Relaxed structures from a DFT study of interstitial H near the interface of amorphous Al2O3 on amorphous InGa3Zn2O8

They can include metastable forms and reference structures, such as a clean host or a free molecule. Learned potentials proposed many of the starting structures, and made any amorphous part.

A periodic cell (Al52Ga30HIn10O158Zn20, charge -1), relaxed in HSE06:
271
Lattice="11 0 0 0 11 0 0 0 25.3497" pbc="T T T"
Ga 8.373 3.925 0.22
O 7.862 9.342 0.231
O 0.279 9.883 0.272
In 2.529 3.88 0.396
Zn 7.529 0.288 0.693
Zn 3.591 0.674 0.672
O 5.62 7.172 0.729
Ga 5.54 5.221 0.95
Ga 9.582 9.068 0.927
Ga 3.432 7.314 0.986
O 3.683 5.448 1.118
O 5.778 3.169 1.195
O 8.944 5.477 1.153
In 10.973 6.173 1.241
O 1.507 7.699 1.181
O 8.987 2.847 1.593
O 0.336 0.974 1.734
O 2.964 2.295 1.676
Zn 10.936 2.863 1.655
O 3.279 10.112 1.742
Zn 1.435 9.69 1.885
O 8.982 10.528 2.135
O 6.282 0.343 2.191
O 9.876 7.787 2.332
O 0.732 4.47 2.35
Ga 6.051 2.089 2.616
O 3.926 7.803 2.748
O 5.987 5.496 2.786
Zn 8.305 6.399 2.779
Ga 10.282 0.373 3.141
O 7.25 7.987 3.103
Zn 8.7 3.659 3.279
Ga 5.612 7.278 3.305
Ga 2.831 2.016 3.462
Ga 3.848 9.867 3.452
In 7.289 9.996 3.465
O 0.379 9.833 3.595
O 7.295 2.436 3.925
O 4.659 2.53 3.862
Zn 4.783 4.568 3.925
O 0.954 6.724 3.891
Ga 10.719 8.074 3.962
O 2.873 0.351 4.134
Ga 1.264 4.811 4.082
O 10.009 1.832 4.286
O 8.691 5.224 4.311
Zn 2.809 7.126 4.3
O 5.422 9.729 4.369
O 1.767 2.951 4.582
O 3.103 5.202 4.663
O 8.641 10.663 4.925
O 2.964 8.909 5.009
O 5.135 7.194 5.135
Zn 1.611 10.331 5.124
Ga 8.301 1.504 5.209
Ga 5.468 2.434 5.577
O 5.904 4.238 5.628
O 10.035 8.013 5.633
O 0.521 4.696 5.819
Zn 10.692 2.908 5.884
Ga 4.626 8.83 5.958
O 6.633 1.121 6.082
In 7.804 4.959 6.217
Zn 4.801 5.856 6.428
O 8.743 2.843 6.496
In 2.433 3.861 6.538
Zn 10.752 6.332 6.602
In 9.111 9.557 6.69
O 0.612 10.294 6.714
O 4.044 2.44 6.755
O 4.548 10.423 6.966
O 7.094 9.148 7.195
Ga 6.317 10.797 7.382
O 0.959 2.489 7.456
O 9.187 5.712 7.467
O 1.318 7.074 7.493
O 3.612 5.096 7.738
O 6.311 5.99 7.654
Zn 1.497 0.62 7.788
O 4.231 8.029 7.763
Ga 0.87 8.767 7.815
O 8.853 0.245 8.036
Ga 4.455 1.914 8.467
In 8.057 2.203 8.497
O 10.117 8.892 8.496
Ga 3.879 9.777 8.648
O 6.141 1.164 8.676
Zn 2.879 6.71 8.719
In 6.189 7.8 8.775
O 3.171 0.71 8.871
Ga 5.463 4.824 8.97
O 2.07 9.49 8.953
O 7.135 3.982 9.074
Ga 0.384 2.753 9.247
Zn 8.807 5.12 9.251
O 9.656 3.213 9.524
O 0.279 0.856 9.637
O 5.524 9.691 9.566
O 4.488 3.297 9.663
Ga 9.635 10.905 9.728
O 1.618 3.996 9.813
Ga 9.517 7.911 9.939
O 4.876 6.288 9.977
O 7.805 7.293 9.958
O 10.114 6.242 10.334
Zn 1.948 0.045 10.38
O 8.275 0.989 10.508
Zn 6.364 0.193 10.555
O 2.123 6.985 10.638
Ga 3.071 3.374 10.836
O 9.816 9.478 10.989
In 0.79 5.449 11.184
O 2.346 1.781 11.445
O 3.033 9.874 11.404
In 9.126 2.567 11.683
Ga 4.447 6.344 11.798
Zn 7.853 6.305 11.755
Ga 2.25 8.342 11.932
O 5.462 0.963 12.021
O 10.99 3.548 11.973
O 3.486 4.716 12.031
O 8.258 4.46 12.146
O 6.095 6.911 12.398
Zn 3.694 0.353 12.556
O 10.302 1.136 12.85
Ga 1.087 1.605 12.841
Ga 9.874 9.098 12.845
O 8.518 7.843 12.94
O 3.515 7.47 12.991
O 0.659 8.34 13.014
O 0.592 5.666 13.288
Ga 6.06 1.967 13.423
H 3.981 2.223 13.373
O 1.948 0.115 13.524
Ga 6.755 8.225 13.548
O 7.995 2.116 13.606
O 6.049 3.791 13.725
Zn 4.015 3.87 13.724
Al 0.051 4.066 13.685
Al 7.854 4.085 13.835
O 6.609 10 13.81
O 1.304 2.907 14.099
Al 0.714 7.066 14.294
O 9.724 10.041 14.409
Ga 9.435 0.977 14.584
O 9.565 4.009 14.608
O 7.559 5.619 14.793
Al 3.758 7.462 14.825
O 4.198 5.648 14.987
O 5.767 7.568 15.077
O 3.351 9.284 15.087
Al 2.007 10.485 15.14
O 5.604 1.381 15.185
O 2.102 6.775 15.28
O 10.337 7.3 15.338
Al 6.526 10.847 15.315
Al 5.893 5.711 15.541
O 3.268 3.421 15.662
Al 8.78 6.509 15.775
O 8.123 0.352 15.932
O 10.569 1.903 15.902
Al 1.512 2.531 15.876
Al 2.602 5.124 15.908
Al 9.953 9.019 15.91
O 0.681 9.668 16.047
O 2.313 0.948 16.066
O 8.277 8.234 16.09
Al 4.813 2.684 16.203
O 0.866 4.284 16.182
Al 9.905 3.571 16.405
O 5.858 4.108 16.496
O 5.762 9.796 16.494
Al 6.582 8.185 16.714
Al 4.09 9.37 16.703
O 9.064 5.179 16.946
O 8.175 2.873 16.961
O 4.117 7.661 17.011
O 6.761 6.351 17.144
Al 7.385 4.42 17.35
Al 8.067 1.214 17.48
O 4.395 1.916 17.695
O 2.705 5.336 17.651
O 2.952 10.186 17.657
O 1.627 2.516 17.84
Al 1.19 9.62 17.773
Al 2.764 1.012 17.936
O 10.275 9.112 18.139
O 10.389 3.459 18.244
Al 1.248 4.351 18.219
Al 2.958 7.002 18.161
O 1.484 7.96 18.242
O 6.639 0.606 18.335
O 6.897 8.518 18.444
O 9.451 0.817 18.512
O 0.974 0.188 18.619
Al 0.02 1.804 18.571
O 0.2 5.74 18.604
Al 7.329 6.824 18.906
Al 9.553 5.057 18.955
Al 10.832 7.44 18.958
O 7.587 4.779 19.079
O 9.071 6.864 19.084
Al 5.232 1.535 19.227
Al 6.475 10.054 19.36
Al 9.553 10.245 19.357
O 3.497 0.911 19.696
O 4.832 9.353 19.686
O 3.557 6.823 19.794
O 1.953 4.252 20.038
O 6.05 2.912 20.135
O 6.055 6.439 20.09
O 8.049 10.026 20.22
O 0.555 1.875 20.29
Al 1.069 0.134 20.496
Al 6.239 4.7 20.511
O 5.841 0.466 20.634
O 2.185 9.723 20.609
O 9.856 4.704 20.686
O 0.267 7.495 20.682
Al 5.004 7.824 20.653
Al 3.856 10.445 20.69
Al 3.017 5.482 20.782
O 10.515 10.323 20.8
Al 1.401 3.048 21.218
O 4.447 4.599 21.381
Al 6.663 1.831 21.476
Al 0.131 5.819 21.517
Al 1.816 8.128 21.532
O 6.334 8.552 21.664
O 1.891 6.239 21.909
O 3.679 8.201 21.898
Al 7.694 9.546 21.89
O 8.336 2.336 21.987
O 7.266 4.87 22.034
Al 8.955 4.212 22.15
O 2.766 2.442 22.247
O 1.101 0.365 22.296
O 0.507 3.979 22.388
O 4.008 10.926 22.488
Al 4.215 3.382 22.645
Al 10.714 10.154 22.602
O 9.182 9.041 22.728
O 5.708 2.449 22.843
O 9.882 6.026 22.774
O 7.202 0.069 22.866
Al 2.571 0.819 23.04
O 0.896 8.798 23.044
Al 6.65 5.76 23.443
Al 8.517 1.331 23.461
O 5.082 6.387 23.458
Al 9.331 7.46 23.549
Al 4.296 7.91 23.488
Al 5.47 10.793 23.519
O 10.024 0.462 23.88
O 9.325 3.777 23.944
O 7.662 7.093 24.043
Al 0.09 3.966 24.057
O 5.454 9.141 24.167
O 4.106 3.47 24.409
O 2.962 8.012 24.642
O 2.156 0.558 24.697
Al 5.766 2.581 24.76
O 6.697 4.573 24.831
Al 1.127 8.374 24.782
O 5.176 0.852 24.9
O 7.583 1.895 24.864
O 0.971 5.14 25.016
O 10.338 7.692 24.997
O 0.56 2.588 25.063
Al 6.651 8.174 25.06
Al 0.44 0.743 25.214

A periodic cell (Al52Ga30HIn10O158Zn20, charge -1), relaxed in HSE06:
271
Lattice="11 0 0 0 11 0 0 0 25.3497" pbc="T T T"
Ga 8.398 3.922 0.223
O 7.882 9.341 0.233
O 0.305 9.889 0.279
In 2.547 3.876 0.408
Zn 7.56 0.288 0.691
Zn 3.623 0.665 0.677
O 5.642 7.168 0.73
Ga 5.558 5.206 0.943
Ga 9.607 9.066 0.92
Ga 3.47 7.313 0.959
O 3.705 5.447 1.114
O 8.99 5.468 1.15
O 5.808 3.16 1.193
In 0.015 6.176 1.243
O 1.543 7.705 1.172
O 9.002 2.838 1.597
O 0.366 0.975 1.748
O 2.996 2.283 1.672
Zn 10.945 2.859 1.661
O 3.309 10.094 1.726
Zn 1.462 9.687 1.888
O 9.011 10.528 2.126
O 6.302 0.332 2.182
O 0.779 4.452 2.328
O 9.905 7.786 2.322
Ga 6.07 2.077 2.612
O 3.959 7.785 2.727
O 6.016 5.472 2.772
Zn 8.343 6.382 2.773
Ga 10.308 0.36 3.148
O 7.286 7.968 3.079
Zn 8.706 3.642 3.283
Ga 5.648 7.258 3.275
Ga 3.88 9.842 3.432
In 7.319 9.976 3.441
Ga 2.855 1.993 3.454
O 0.408 9.824 3.598
O 0.967 6.699 3.847
O 7.31 2.418 3.927
O 4.676 2.521 3.85
Zn 4.811 4.567 3.93
Ga 10.747 8.063 3.951
O 2.909 0.326 4.123
Ga 1.28 4.789 4.068
Zn 2.825 7.093 4.242
O 10.023 1.817 4.29
O 8.703 5.207 4.311
O 5.455 9.68 4.341
O 1.785 2.93 4.566
O 3.116 5.183 4.66
O 8.663 10.636 4.908
O 2.992 8.864 4.967
O 5.185 7.132 5.108
Zn 1.661 10.297 5.124
Ga 8.317 1.474 5.208
Ga 5.484 2.413 5.56
O 5.903 4.217 5.63
O 10.063 7.986 5.617
O 0.525 4.681 5.796
Zn 10.685 2.907 5.875
Ga 4.653 8.759 5.91
O 6.635 1.082 6.046
In 7.795 4.938 6.209
O 8.739 2.826 6.492
In 2.453 3.831 6.505
Zn 4.779 5.855 6.453
Zn 10.749 6.302 6.6
O 4.054 2.39 6.732
In 9.115 9.507 6.673
O 0.691 10.232 6.728
O 4.542 10.356 6.906
O 7.097 9.104 7.178
Ga 6.308 10.747 7.312
O 0.975 2.486 7.423
O 9.157 5.731 7.454
O 1.319 7.007 7.515
O 6.292 5.931 7.679
O 4.223 7.935 7.693
Zn 1.491 0.621 7.757
O 3.613 5.029 7.752
Ga 0.892 8.708 7.835
O 8.921 0.217 7.961
Ga 4.457 1.841 8.435
In 8.089 2.175 8.5
O 10.126 8.826 8.466
O 6.147 1.079 8.643
Ga 3.854 9.68 8.556
O 3.174 0.624 8.818
Zn 2.844 6.609 8.772
In 6.166 7.734 8.767
Ga 5.44 4.753 8.989
O 2.097 9.358 9.023
O 7.122 3.931 9.078
Ga 0.395 2.752 9.205
Zn 8.762 5.134 9.238
O 9.7 3.289 9.479
O 5.455 9.59 9.511
O 0.352 0.847 9.582
O 4.474 3.196 9.661
Ga 9.699 10.913 9.664
O 1.611 3.967 9.851
Ga 9.493 7.897 9.929
O 4.825 6.195 10.022
O 7.78 7.27 9.961
O 8.424 1.074 10.381
O 10.054 6.229 10.386
Zn 2.013 10.99 10.355
Zn 6.274 0.086 10.457
O 2.077 6.862 10.686
Ga 3.051 3.308 10.833
O 9.843 9.488 10.93
In 0.69 5.371 11.248
O 2.355 1.702 11.471
O 2.984 9.808 11.495
In 9.116 2.626 11.648
Zn 7.815 6.319 11.807
Ga 4.426 6.237 11.869
Ga 2.192 8.244 11.943
O 10.988 3.508 12.071
O 8.14 4.428 12.146
O 3.588 4.521 12.107
O 6.051 6.945 12.419
Ga 6.436 0.841 12.68
Zn 3.456 0.159 12.762
O 10.186 1.126 12.797
Ga 0.964 1.569 12.756
Ga 9.867 9.159 12.783
O 8.411 8.006 12.875
O 3.471 7.414 13.002
O 0.577 8.288 12.999
O 4.705 1.495 13.237
O 0.507 5.626 13.338
O 7.803 1.958 13.499
O 1.67 0.022 13.559
Zn 4.19 3.446 13.635
Ga 6.698 8.306 13.562
Al 7.759 3.994 13.834
Al 0.11 4.012 13.89
O 6.49 10.222 13.864
O 1.378 2.764 14.034
O 5.973 4.079 13.985
Al 0.607 7.042 14.318
O 9.665 10.1 14.343
H 5.061 1.449 14.549
Ga 9.384 1.035 14.558
O 9.466 3.754 14.557
O 7.651 5.631 14.793
Al 3.692 7.459 14.852
O 4.106 5.707 15.003
O 5.774 7.577 15.039
Al 5.854 5.48 15.128
O 3.275 9.306 15.087
Al 1.881 10.471 15.185
O 2.013 6.821 15.292
O 10.226 7.332 15.342
O 5.484 1.431 15.517
Al 6.489 10.954 15.5
O 3.292 3.39 15.563
Al 1.503 2.493 15.825
O 0.791 4.271 15.82
Al 2.555 5.117 15.787
Al 9.871 9.061 15.787
O 10.565 1.871 15.927
Al 8.651 6.582 15.924
O 8.117 0.416 15.976
O 2.305 0.924 16.081
O 8.213 8.388 16.069
O 0.563 9.686 16.111
Al 4.775 2.852 16.395
Al 9.851 3.548 16.39
O 5.701 9.783 16.506
O 5.809 4.264 16.607
Al 6.52 8.168 16.721
Al 4.025 9.381 16.706
O 9.137 5.176 16.948
O 8.13 2.926 16.988
O 4.107 7.669 16.991
O 7.026 6.442 17.169
Al 7.39 4.535 17.348
Al 8.051 1.276 17.535
O 2.62 5.29 17.558
O 2.907 10.184 17.689
O 4.298 2.062 17.849
O 1.61 2.572 17.781
Al 1.129 9.611 17.837
Al 2.728 1.02 17.964
Al 2.943 6.952 18.108
O 10.418 3.481 18.221
O 1.492 7.937 18.237
O 6.588 0.641 18.322
O 10.336 9.135 18.341
Al 1.292 4.335 18.359
O 6.878 8.565 18.458
O 0.977 0.24 18.625
O 9.431 0.857 18.559
Al 0.01 1.824 18.559
O 0.248 5.727 18.698
Al 7.39 6.901 18.93
Al 9.57 5.057 18.962
Al 10.861 7.452 19.014
O 7.629 4.786 19.099
O 9.12 6.873 19.109
Al 5.193 1.566 19.298
Al 6.46 10.094 19.376
Al 9.548 10.291 19.428
O 3.592 6.782 19.735
O 4.824 9.374 19.698
O 3.458 0.883 19.751
O 2.04 4.226 20.066
O 6.099 6.464 20.083
O 6.063 2.935 20.162
O 8.033 10.047 20.243
O 0.582 1.927 20.277
Al 1.076 0.18 20.511
Al 6.293 4.723 20.5
Al 5.025 7.83 20.623
O 2.133 9.712 20.611
O 5.864 0.496 20.651
O 9.88 4.692 20.701
O 0.26 7.507 20.74
Al 3.805 10.398 20.715
Al 3.068 5.499 20.798
O 10.498 10.429 20.864
Al 1.449 3.041 21.254
O 4.493 4.629 21.405
Al 6.69 1.853 21.487
Al 0.147 5.814 21.531
Al 1.803 8.133 21.552
O 6.333 8.561 21.674
O 1.915 6.244 21.9
O 3.686 8.201 21.865
Al 7.703 9.548 21.909
O 8.362 2.341 21.995
O 7.295 4.883 22.04
Al 8.974 4.21 22.16
O 1.14 0.413 22.306
O 2.819 2.457 22.272
O 0.552 3.991 22.401
O 4.019 10.905 22.496
Al 10.735 10.189 22.631
Al 4.259 3.411 22.665
O 9.201 9.046 22.735
O 9.904 6.017 22.794
O 7.227 0.07 22.884
O 5.74 2.461 22.86
Al 2.612 0.836 23.06
O 0.919 8.831 23.059
Al 6.673 5.768 23.446
Al 8.542 1.337 23.469
O 5.106 6.401 23.459
Al 4.323 7.925 23.461
Al 5.492 10.793 23.516
Al 9.356 7.464 23.552
O 10.051 0.473 23.899
O 9.354 3.763 23.948
O 7.685 7.1 24.045
Al 0.117 3.973 24.066
O 5.474 9.144 24.169
O 4.14 3.486 24.426
O 2.988 8.014 24.62
O 2.182 0.56 24.71
Al 5.791 2.577 24.766
O 6.727 4.58 24.833
Al 1.156 8.385 24.787
O 5.193 0.853 24.892
O 7.607 1.896 24.87
O 1.002 5.148 25.014
O 10.367 7.698 24.995
O 0.588 2.594 25.073
Al 6.67 8.175 25.062
Al 0.471 0.749 25.231

A periodic cell (Al52Ga30HIn10O158Zn20, net moment 1 μB), relaxed in HSE06:
271
Lattice="11 0 0 0 11 0 0 0 25.3497" pbc="T T T"
Ga 8.392 3.924 0.213
O 7.87 9.344 0.232
O 0.298 9.885 0.281
In 2.55 3.874 0.397
Zn 7.527 0.287 0.686
Zn 3.614 0.66 0.669
O 5.625 7.171 0.716
Ga 5.555 5.213 0.943
Ga 9.595 9.072 0.919
Ga 3.468 7.31 0.964
O 3.699 5.443 1.121
O 5.797 3.168 1.187
O 8.97 5.471 1.156
In -0.001 6.176 1.237
O 1.536 7.698 1.175
O 9.005 2.845 1.587
Zn 10.948 2.863 1.646
O 0.364 0.978 1.735
O 2.981 2.28 1.67
O 3.295 10.107 1.749
Zn 1.454 9.665 1.89
O 8.994 10.528 2.135
O 6.281 0.341 2.194
O 0.752 4.461 2.34
O 9.889 7.792 2.328
Ga 6.055 2.091 2.609
O 3.947 7.789 2.741
O 6 5.483 2.78
Zn 8.326 6.412 2.762
Ga 10.307 0.364 3.123
O 7.258 7.979 3.096
Zn 8.683 3.698 3.239
Ga 5.627 7.26 3.308
In 7.293 9.985 3.445
Ga 2.829 1.996 3.452
Ga 3.867 9.859 3.454
O 0.39 9.823 3.601
O 4.654 2.537 3.845
O 7.309 2.459 3.901
Zn 4.77 4.579 3.909
O 0.937 6.706 3.877
Ga 10.717 8.068 3.967
Ga 1.254 4.796 4.077
O 2.896 0.339 4.152
Zn 2.796 7.102 4.239
O 10.024 1.791 4.295
O 8.697 5.237 4.306
O 5.434 9.69 4.381
O 1.764 2.933 4.577
O 3.091 5.191 4.67
O 8.605 10.644 4.938
O 2.961 8.868 4.988
O 5.162 7.14 5.142
Zn 1.627 10.305 5.121
Ga 8.304 1.5 5.168
Ga 5.44 2.445 5.555
O 5.883 4.238 5.628
O 10.049 8.003 5.65
O 0.506 4.678 5.813
Zn 10.689 2.888 5.856
Ga 4.604 8.754 5.938
O 6.606 1.121 6.006
In 7.792 4.941 6.191
O 8.725 2.835 6.475
In 2.424 3.845 6.519
Zn 4.778 5.834 6.465
Zn 10.725 6.297 6.615
O 4.025 2.401 6.744
In 9.104 9.538 6.683
O 0.664 10.252 6.737
O 4.517 10.353 6.943
O 7.094 9.139 7.234
Ga 6.287 10.772 7.218
O 0.946 2.479 7.449
O 9.147 5.69 7.476
O 1.274 7.024 7.546
O 6.288 5.923 7.703
Zn 1.501 0.627 7.756
O 3.59 5.041 7.769
O 4.222 7.951 7.75
Ga 0.87 8.732 7.84
O 8.911 0.259 7.977
Ga 4.436 1.841 8.439
In 8.068 2.178 8.458
O 10.11 8.924 8.538
O 6.134 1.078 8.6
Ga 3.861 9.691 8.615
O 3.16 0.625 8.848
Zn 2.817 6.622 8.779
In 6.163 7.731 8.793
Ga 5.43 4.748 9.005
O 2.086 9.363 9.024
O 7.107 3.906 9.116
Ga 0.359 2.717 9.229
Zn 8.738 5.118 9.264
O 0.3 0.823 9.624
O 9.64 3.188 9.551
O 5.439 9.575 9.633
O 4.46 3.187 9.674
Ga 9.687 10.834 9.655
O 1.567 3.944 9.868
O 4.838 6.191 10.036
O 7.798 7.305 9.977
Ga 9.523 7.898 9.98
Zn 6.489 0.024 10.303
O 10.078 6.208 10.344
O 8.296 0.917 10.447
Zn 1.953 10.959 10.357
O 2.066 6.842 10.701
Ga 3.026 3.293 10.834
O 9.871 9.474 11.007
In 0.676 5.346 11.27
O 2.312 1.69 11.467
O 2.949 9.789 11.488
In 9.073 2.602 11.671
Zn 7.814 6.357 11.807
Ga 4.424 6.243 11.869
Ga 2.18 8.221 11.957
O 10.977 3.432 12.097
O 3.555 4.527 12.097
O 8.223 4.512 12.133
O 6.05 6.985 12.396
Zn 3.394 0.177 12.711
Ga 6.413 0.933 12.726
Ga 0.913 1.588 12.748
O 10.126 1.091 12.917
O 8.423 8.031 12.909
Ga 9.896 9.157 12.876
O 3.476 7.407 13.007
O 0.584 8.257 13.032
O 4.682 1.507 13.095
O 7.674 2.126 13.27
O 0.461 5.599 13.351
O 1.639 0.03 13.555
Zn 4.197 3.505 13.626
Ga 6.707 8.307 13.551
Al 7.757 4.035 13.787
O 6.524 10.29 13.786
Al 0.092 3.985 13.923
O 5.968 4.15 13.942
O 1.361 2.738 14.059
Al 0.603 7.013 14.344
H 5.029 1.444 14.536
O 9.76 10.014 14.503
O 9.45 3.681 14.585
Ga 9.62 0.892 14.731
O 7.68 5.644 14.779
Al 3.706 7.466 14.852
O 4.131 5.722 15.023
O 5.802 7.596 15.029
Al 5.882 5.508 15.137
O 3.34 9.324 15.06
Al 1.945 10.475 15.166
O 2.031 6.816 15.283
O 5.484 1.438 15.444
O 10.278 7.287 15.44
O 3.312 3.399 15.538
Al 6.526 10.969 15.457
Al 1.555 2.498 15.84
O 0.804 4.267 15.824
Al 2.573 5.129 15.791
O 8.132 0.496 15.924
Al 8.668 6.573 15.935
O 10.644 1.845 16.037
Al 9.973 8.991 16.013
O 2.371 0.929 16.064
O 8.251 8.37 16.099
O 0.691 9.659 16.115
Al 4.791 2.862 16.374
Al 9.855 3.541 16.417
O 5.758 9.791 16.457
O 5.841 4.249 16.575
Al 6.564 8.169 16.717
Al 4.082 9.392 16.684
O 8.146 2.921 17.029
O 9.136 5.161 16.955
O 4.115 7.681 16.974
O 7.015 6.428 17.157
Al 7.397 4.529 17.359
Al 8.057 1.274 17.545
O 2.64 5.292 17.558
O 2.986 10.199 17.688
O 4.349 2.058 17.822
O 1.659 2.572 17.776
Al 1.235 9.618 17.822
Al 2.779 1.028 17.959
Al 2.968 6.955 18.109
O 10.447 3.475 18.221
O 10.301 9.122 18.16
O 6.601 0.619 18.302
O 1.514 7.947 18.251
Al 1.305 4.333 18.355
O 9.455 0.828 18.521
Al 0.037 1.806 18.514
O 6.879 8.555 18.454
O 1.006 0.222 18.598
O 0.255 5.727 18.659
Al 7.39 6.886 18.93
Al 9.58 5.06 18.953
Al 10.875 7.438 18.978
O 7.633 4.803 19.102
O 9.13 6.885 19.081
Al 5.223 1.565 19.289
Al 6.47 10.078 19.384
Al 9.561 10.254 19.368
O 3.491 0.897 19.733
O 3.601 6.779 19.736
O 4.829 9.37 19.688
O 2.032 4.229 20.063
O 6.1 6.462 20.088
O 0.592 1.911 20.244
O 6.086 2.93 20.155
O 8.06 10.039 20.217
Al 1.083 0.17 20.487
Al 6.292 4.721 20.509
O 5.888 0.489 20.637
Al 5.029 7.831 20.627
O 2.156 9.718 20.59
O 9.886 4.705 20.687
O 0.269 7.514 20.704
Al 3.825 10.409 20.702
Al 3.069 5.495 20.798
O 10.528 10.364 20.799
Al 1.433 3.035 21.24
O 4.492 4.615 21.396
Al 6.704 1.847 21.489
Al 0.147 5.826 21.521
Al 1.812 8.137 21.537
O 6.345 8.581 21.648
O 1.911 6.248 21.89
O 3.688 8.202 21.863
Al 7.714 9.56 21.892
O 8.374 2.344 21.993
O 7.301 4.881 22.04
Al 8.985 4.218 22.155
O 1.127 0.404 22.28
O 2.805 2.45 22.259
O 0.537 3.983 22.39
O 4.021 10.915 22.481
Al 10.735 10.176 22.599
Al 4.252 3.394 22.653
O 9.206 9.049 22.719
O 9.903 6.028 22.778
O 7.231 0.079 22.869
O 5.736 2.45 22.852
Al 2.599 0.827 23.043
O 0.92 8.825 23.045
Al 6.671 5.769 23.441
O 5.105 6.404 23.439
Al 8.548 1.339 23.469
Al 9.35 7.468 23.545
Al 4.312 7.923 23.463
Al 5.492 10.797 23.506
O 10.055 0.466 23.881
O 9.354 3.774 23.946
O 7.681 7.105 24.038
Al 0.118 3.966 24.06
O 5.469 9.146 24.154
O 4.135 3.478 24.414
O 2.981 8.013 24.624
O 2.178 0.543 24.693
Al 5.787 2.578 24.76
O 6.72 4.583 24.829
Al 1.149 8.383 24.781
O 5.197 0.848 24.895
O 7.605 1.898 24.867
O 0.996 5.141 25.015
O 10.359 7.698 24.992
O 0.592 2.586 25.061
Al 6.66 8.177 25.052
Al 0.469 0.741 25.218
